Relaxed surfaces of CuBi (Pmma)

Miller indices refer to the conventional cell with roughly a = 5.2 Å, b = 4.2 Å, c = 8.0 Å. A slab's termination, or an adsorbate's site, needn't be the most stable one. Unless it was free, the lattice is the bulk crystal's, which may come from another functional.

A (001) slab with OH added as an adsorbate (8 Bi, 8 Cu, 1 H and 1 O atoms), relaxed in RPBE with the first 10 atoms held:
18
Lattice="4.2249 5.1673 0 -4.2249 5.1673 0 0 0 19.6438" pbc="T T F"
Bi 0 3.875 5.989
Bi 0 9.043 5.989
Bi -2.112 6.459 6.472
Bi 2.112 6.459 6.472
Cu -2.112 3.875 7.923
Cu 2.112 3.875 7.923
Cu 0 0 8.572
Cu 0 2.584 8.572
Cu 0 5.167 8.572
Cu 0 7.751 8.572
Cu -2.112 6.442 9.182
Cu 2.112 6.52 9.271
Bi 2.112 3.895 10.669
Bi 0.131 1.152 11.142
Bi -0.131 6.32 11.142
Bi -2.112 3.531 11.275
O -2.112 2.678 13.33
H -2.112 3.4 13.983

A (001) slab (8 Bi and 8 Cu atoms), relaxed in RPBE with the first 10 atoms held:
16
Lattice="4.2249 5.1673 0 -4.2249 5.1673 0 0 0 19.6438" pbc="T T F"
Bi 0 3.875 5.989
Bi 0 9.043 5.989
Bi -2.112 6.459 6.472
Bi 2.112 6.459 6.472
Cu -2.112 3.875 7.923
Cu 2.112 3.875 7.923
Cu 0 0 8.572
Cu 0 2.584 8.572
Cu 0 5.167 8.572
Cu 0 7.751 8.572
Cu -2.112 6.459 9.221
Cu 2.113 6.459 9.221
Bi -2.104 3.875 10.698
Bi 2.105 3.875 10.698
Bi 0 1.287 11.139
Bi 0 6.464 11.139

A (001) slab with N added as an adsorbate (8 Bi, 8 Cu and 1 N atoms), relaxed in RPBE with the first 10 atoms held:
17
Lattice="4.2249 5.1673 0 -4.2249 5.1673 0 0 0 19.6438" pbc="T T F"
Bi 0 3.875 5.989
Bi 0 9.043 5.989
Bi -2.112 6.459 6.472
Bi 2.112 6.459 6.472
Cu -2.112 3.875 7.923
Cu 2.112 3.875 7.923
Cu 0 0 8.572
Cu 0 2.584 8.572
Cu 0 5.167 8.572
Cu 0 7.751 8.572
Cu -2.129 6.464 9.252
Cu 2.129 6.464 9.252
Bi -1.867 3.822 10.801
Bi 1.867 3.822 10.801
Bi 0 6.639 11.152
Bi 0 0.937 11.306
N 0 3.076 11.873

A (001) slab with N added as an adsorbate (8 Bi, 8 Cu and 1 N atoms), relaxed in RPBE with the first 10 atoms held:
17
Lattice="4.2249 5.1673 0 -4.2249 5.1673 0 0 0 19.6438" pbc="T T F"
Bi 0 3.875 5.989
Bi 0 9.043 5.989
Bi -2.112 6.459 6.472
Bi 2.112 6.459 6.472
Cu -2.112 3.875 7.923
Cu 2.112 3.875 7.923
Cu 0 0 8.572
Cu 0 2.584 8.572
Cu 0 5.167 8.572
Cu 0 7.751 8.572
Cu 2.108 6.415 9.163
Cu -2.111 6.468 9.234
Bi -1.674 3.827 10.73
Bi 1.686 4.093 10.749
N -2.026 6.047 11.235
Bi -0.064 1.064 11.27
Bi 0.109 6.918 11.26

A (001) slab with N added as an adsorbate (8 Bi, 8 Cu and 1 N atoms), relaxed in RPBE with the first 10 atoms held:
17
Lattice="4.2249 5.1673 0 -4.2249 5.1673 0 0 0 19.6438" pbc="T T F"
Bi 0 3.875 5.989
Bi 0 9.043 5.989
Bi -2.112 6.459 6.472
Bi 2.112 6.459 6.472
Cu -2.112 3.875 7.923
Cu 2.112 3.875 7.923
Cu 0 0 8.572
Cu 0 2.584 8.572
Cu 0 5.167 8.572
Cu 0 7.751 8.572
Cu -2.112 6.459 9.151
Cu 2.112 6.459 9.16
Bi -2.112 3.867 10.681
Bi 2.112 3.884 10.681
N 2.112 6.459 11.16
Bi 0.223 1.292 11.276
Bi -0.223 6.459 11.276

A (001) slab with O added as an adsorbate (8 Bi, 8 Cu and 1 O atoms), relaxed in RPBE with the first 10 atoms held:
17
Lattice="4.2249 5.1673 0 -4.2249 5.1673 0 0 0 19.6438" pbc="T T F"
Bi 0 3.875 5.989
Bi 0 9.043 5.989
Bi -2.112 6.459 6.472
Bi 2.112 6.459 6.472
Cu -2.112 3.875 7.923
Cu 2.112 3.875 7.923
Cu 0 0 8.572
Cu 0 2.584 8.572
Cu 0 5.167 8.572
Cu 0 7.751 8.572
Cu -2.084 6.451 9.263
Cu 2.084 6.451 9.263
Bi -2.033 3.936 10.729
Bi 2.033 3.936 10.729
Bi 0 1.173 11.143
Bi 0 6.638 11.272
O 0 4.452 11.797

A (001) slab with O added as an adsorbate (8 Bi, 8 Cu and 1 O atoms), relaxed in RPBE with the first 10 atoms held:
17
Lattice="4.2249 5.1673 0 -4.2249 5.1673 0 0 0 19.6438" pbc="T T F"
Bi 0 3.875 5.989
Bi 0 9.043 5.989
Bi -2.112 6.459 6.472
Bi 2.112 6.459 6.472
Cu -2.112 3.875 7.923
Cu 2.112 3.875 7.923
Cu 0 0 8.572
Cu 0 2.584 8.572
Cu 0 5.167 8.572
Cu 0 7.751 8.572
Cu -2.113 6.457 9.159
Cu 2.112 6.456 9.185
Bi 1.71 3.794 10.701
Bi -1.707 3.915 10.7
Bi 0.222 0.971 11.234
O 2.135 6.487 11.247
Bi -0.213 6.745 11.222

A (001) slab with CO added as an adsorbate (8 Bi, 1 C, 8 Cu and 1 O atoms), relaxed in RPBE with the first 10 atoms held:
18
Lattice="4.2249 5.1673 0 -4.2249 5.1673 0 0 0 19.6438" pbc="T T F"
Bi 0 3.875 5.989
Bi 0 9.043 5.989
Bi -2.112 6.459 6.472
Bi 2.112 6.459 6.472
Cu -2.112 3.875 7.923
Cu 2.112 3.875 7.923
Cu 0 0 8.572
Cu 0 2.584 8.572
Cu 0 5.167 8.572
Cu 0 7.751 8.572
Cu -2.113 6.457 9.222
Cu 2.113 6.46 9.222
Bi -2.102 3.884 10.699
Bi 2.122 3.864 10.699
Bi 0 1.291 11.14
Bi 0.009 6.459 11.14
C 0.038 1.228 15.685
O -3.27 5.948 16.194

A (001) slab with O added as an adsorbate (16 Bi, 16 Cu and 1 O atoms), relaxed in RPBE with the first 16 atoms held:
33
Lattice="4.2249 5.1673 0 -4.2249 5.1673 0 0 0 27.6066" pbc="T T F"
Bi 0 3.875 5.61
Bi 0 9.043 5.61
Bi -2.112 6.459 6.095
Bi 2.112 6.459 6.095
Cu -2.112 3.875 7.547
Cu 2.112 3.875 7.547
Cu 0 0.002 8.185
Cu 0 2.582 8.185
Cu 0 5.169 8.185
Cu 0 7.749 8.185
Cu -2.112 6.459 8.844
Cu 2.112 6.459 8.844
Bi -2.112 3.875 10.305
Bi 2.112 3.875 10.305
Bi 0 1.292 10.784
Bi 0 6.459 10.784
Bi -0.424 3.875 14.343
Bi -0.575 9.043 14.458
Bi -2.651 6.407 14.945
Bi 1.574 6.511 14.945
Cu -2.548 3.875 16.256
Cu 1.663 3.875 16.515
Cu -0.532 2.519 16.854
Cu -0.532 5.232 16.854
Cu 3.87 5.167 17.015
Cu -0.355 7.751 17.015
Cu 1.668 6.28 17.734
Cu -2.557 6.638 17.734
Bi -2.502 3.875 19.018
Bi 0.812 3.875 19.23
Bi -0.612 0.8 19.71
Bi -0.612 6.951 19.71
O 2.762 3.875 20.361

A (001) slab with O added as an adsorbate (16 Bi, 16 Cu and 1 O atoms), relaxed in RPBE with the first 16 atoms held:
33
Lattice="4.2249 5.1673 0 -4.2249 5.1673 0 0 0 27.6066" pbc="T T F"
Bi 0 3.875 5.61
Bi 0 9.043 5.61
Bi -2.112 6.459 6.095
Bi 2.112 6.459 6.095
Cu -2.112 3.875 7.547
Cu 2.112 3.875 7.547
Cu 0 0.002 8.185
Cu 0 2.582 8.185
Cu 0 5.169 8.185
Cu 0 7.749 8.185
Cu -2.112 6.459 8.844
Cu 2.112 6.459 8.844
Bi -2.112 3.875 10.305
Bi 2.112 3.875 10.305
Bi 0 1.292 10.784
Bi 0 6.459 10.784
Bi 0 3.744 14.441
Bi 0 9.059 14.468
Bi -2.042 6.421 14.974
Bi 2.042 6.421 14.974
Cu -2.086 3.801 16.434
Cu 2.086 3.801 16.434
Cu 0 5.122 16.989
Cu 0 7.671 16.976
Cu 0 10.263 17.021
Cu 0 2.492 17.064
Cu -2.077 6.38 17.761
Cu 2.077 6.38 17.761
Bi -2.032 3.873 19.219
Bi 2.032 3.873 19.219
Bi 0 1.094 19.626
Bi 0 6.578 19.743
O 0 4.385 20.27

A (001) slab with O added as an adsorbate (16 Bi, 16 Cu and 1 O atoms), relaxed in RPBE with the first 16 atoms held:
33
Lattice="4.2249 5.1673 0 -4.2249 5.1673 0 0 0 27.6066" pbc="T T F"
Bi 0 3.875 5.61
Bi 0 9.043 5.61
Bi -2.112 6.459 6.095
Bi 2.112 6.459 6.095
Cu -2.112 3.875 7.547
Cu 2.112 3.875 7.547
Cu 0 0.002 8.185
Cu 0 2.582 8.185
Cu 0 5.169 8.185
Cu 0 7.749 8.185
Cu -2.112 6.459 8.844
Cu 2.112 6.459 8.844
Bi -2.112 3.875 10.305
Bi 2.112 3.875 10.305
Bi 0 1.292 10.784
Bi 0 6.459 10.784
Bi 0.141 4.1 14.584
Bi 0.131 9.03 14.661
Bi -2.142 6.563 15.036
Bi 2.335 6.544 15.234
Cu 2.272 3.919 16.613
Cu -1.949 4.039 16.561
Cu 0.129 2.67 17.156
Cu -4.063 5.258 17.2
Cu 0.17 5.288 17.196
Cu 0.186 7.858 17.241
Cu -1.969 6.568 17.761
Cu 2.279 6.51 17.934
Bi -1.553 3.99 19.331
Bi 1.803 3.814 19.383
Bi -0.064 6.814 19.842
Bi 0.352 1 19.902
O 2.327 6.627 19.985

A (001) slab with O2H added as an adsorbate (16 Bi, 16 Cu, 1 H and 2 O atoms), relaxed in RPBE with the first 16 atoms held:
35
Lattice="4.2249 5.1673 0 -4.2249 5.1673 0 0 0 27.6066" pbc="T T F"
Bi 0 3.875 5.61
Bi 0 9.043 5.61
Bi -2.112 6.459 6.095
Bi 2.112 6.459 6.095
Cu -2.112 3.875 7.547
Cu 2.112 3.875 7.547
Cu 0 0.002 8.185
Cu 0 2.582 8.185
Cu 0 5.169 8.185
Cu 0 7.749 8.185
Cu -2.112 6.459 8.844
Cu 2.112 6.459 8.844
Bi -2.112 3.875 10.305
Bi 2.112 3.875 10.305
Bi 0 1.292 10.784
Bi 0 6.459 10.784
Bi -0.424 3.774 14.406
Bi -0.424 9.271 14.405
Bi -2.206 6.533 14.71
Bi 1.635 6.515 14.978
Cu 1.614 3.835 16.32
Cu -2.612 4.056 16.312
Cu -0.453 5.243 16.995
Cu -0.451 7.826 17.019
Cu -0.57 2.675 17.062
Cu 3.658 5.226 17.053
Cu -2.625 6.538 17.47
Cu 1.602 6.53 17.767
Bi 1.633 3.823 19.068
Bi -2.59 4.053 19.054
Bi -0.464 1.356 19.634
Bi -0.356 6.539 19.764
O 1.483 6.804 21.279
O 1.271 6.09 22.551
H 1.149 6.846 23.157

A (001) slab with C added as an adsorbate (16 Bi, 1 C and 16 Cu atoms), relaxed in RPBE with the first 16 atoms held:
33
Lattice="4.2249 5.1673 0 -4.2249 5.1673 0 0 0 27.6066" pbc="T T F"
Bi 0 3.875 5.61
Bi 0 9.043 5.61
Bi -2.112 6.459 6.095
Bi 2.112 6.459 6.095
Cu -2.112 3.875 7.547
Cu 2.112 3.875 7.547
Cu 0 0.002 8.185
Cu 0 2.582 8.185
Cu 0 5.169 8.185
Cu 0 7.749 8.185
Cu -2.112 6.459 8.844
Cu 2.112 6.459 8.844
Bi -2.112 3.875 10.305
Bi 2.112 3.875 10.305
Bi 0 1.292 10.784
Bi 0 6.459 10.784
Bi 0.013 3.5 14.354
Bi -0.013 8.668 14.354
Bi 2.112 6.099 14.702
Bi -2.112 6.142 15.098
Cu -2.112 3.398 16.262
Cu 2.112 3.594 16.306
Cu -0.053 4.802 16.989
Cu 0.053 9.97 16.989
Cu 0.048 2.228 17.055
Cu -0.048 7.396 17.055
Cu 2.112 6.006 17.407
Cu -2.112 6.063 17.848
Bi -2.112 3.266 19.007
Bi 2.112 3.723 19.069
Bi -0.011 0.978 19.835
C -2.112 5.385 19.808
Bi 0.011 6.145 19.835

A (001) slab with C added as an adsorbate (16 Bi, 1 C and 16 Cu atoms), relaxed in RPBE with the first 16 atoms held:
33
Lattice="4.2249 5.1673 0 -4.2249 5.1673 0 0 0 27.6066" pbc="T T F"
Bi 0 3.875 5.61
Bi 0 9.043 5.61
Bi -2.112 6.459 6.095
Bi 2.112 6.459 6.095
Cu -2.112 3.875 7.547
Cu 2.112 3.875 7.547
Cu 0 0.002 8.185
Cu 0 2.582 8.185
Cu 0 5.169 8.185
Cu 0 7.749 8.185
Cu -2.112 6.459 8.844
Cu 2.112 6.459 8.844
Bi -2.112 3.875 10.305
Bi 2.112 3.875 10.305
Bi 0 1.292 10.784
Bi 0 6.459 10.784
Bi 0 3.875 14.33
Bi 0 9.043 14.33
Bi -2.112 6.459 14.79
Bi 2.112 6.459 14.875
Cu -2.112 3.871 16.277
Cu 2.112 3.88 16.277
Cu 0.025 2.594 16.983
Cu -4.199 5.157 16.983
Cu -0.025 5.157 16.983
Cu -0.025 7.762 16.983
Cu -2.112 6.459 17.511
Cu 2.112 6.459 17.557
Bi -2.112 3.873 19.053
Bi 2.112 3.878 19.053
C 2.112 6.459 19.54
Bi 0.216 1.292 19.736
Bi -0.216 6.459 19.736

A (001) slab with C added as an adsorbate (8 Bi, 1 C and 8 Cu atoms), relaxed in RPBE with the first 10 atoms held:
17
Lattice="4.2249 5.1673 0 -4.2249 5.1673 0 0 0 19.6438" pbc="T T F"
Bi 0 3.875 5.989
Bi 0 9.043 5.989
Bi -2.112 6.459 6.472
Bi 2.112 6.459 6.472
Cu -2.112 3.875 7.923
Cu 2.112 3.875 7.923
Cu 0 0 8.572
Cu 0 2.584 8.572
Cu 0 5.167 8.572
Cu 0 7.751 8.572
Cu 2.112 6.368 9.142
Cu -2.112 6.44 9.271
Bi -2.112 3.689 10.638
Bi 2.112 4.034 10.687
C -2.112 5.865 11.253
Bi -0.036 1.363 11.381
Bi 0.036 6.53 11.381

A (001) slab with C added as an adsorbate (8 Bi, 1 C and 8 Cu atoms), relaxed in RPBE with the first 10 atoms held:
17
Lattice="4.2249 5.1673 0 -4.2249 5.1673 0 0 0 19.6438" pbc="T T F"
Bi 0 3.875 5.989
Bi 0 9.043 5.989
Bi -2.112 6.459 6.472
Bi 2.112 6.459 6.472
Cu -2.112 3.875 7.923
Cu 2.112 3.875 7.923
Cu 0 0 8.572
Cu 0 2.584 8.572
Cu 0 5.167 8.572
Cu 0 7.751 8.572
Cu -2.113 6.459 9.235
Cu 2.113 6.459 9.235
C 0 3.874 10.208
Bi -2.425 3.876 10.763
Bi 2.425 3.876 10.763
Bi 0 1.431 11.171
Bi 0 6.322 11.17
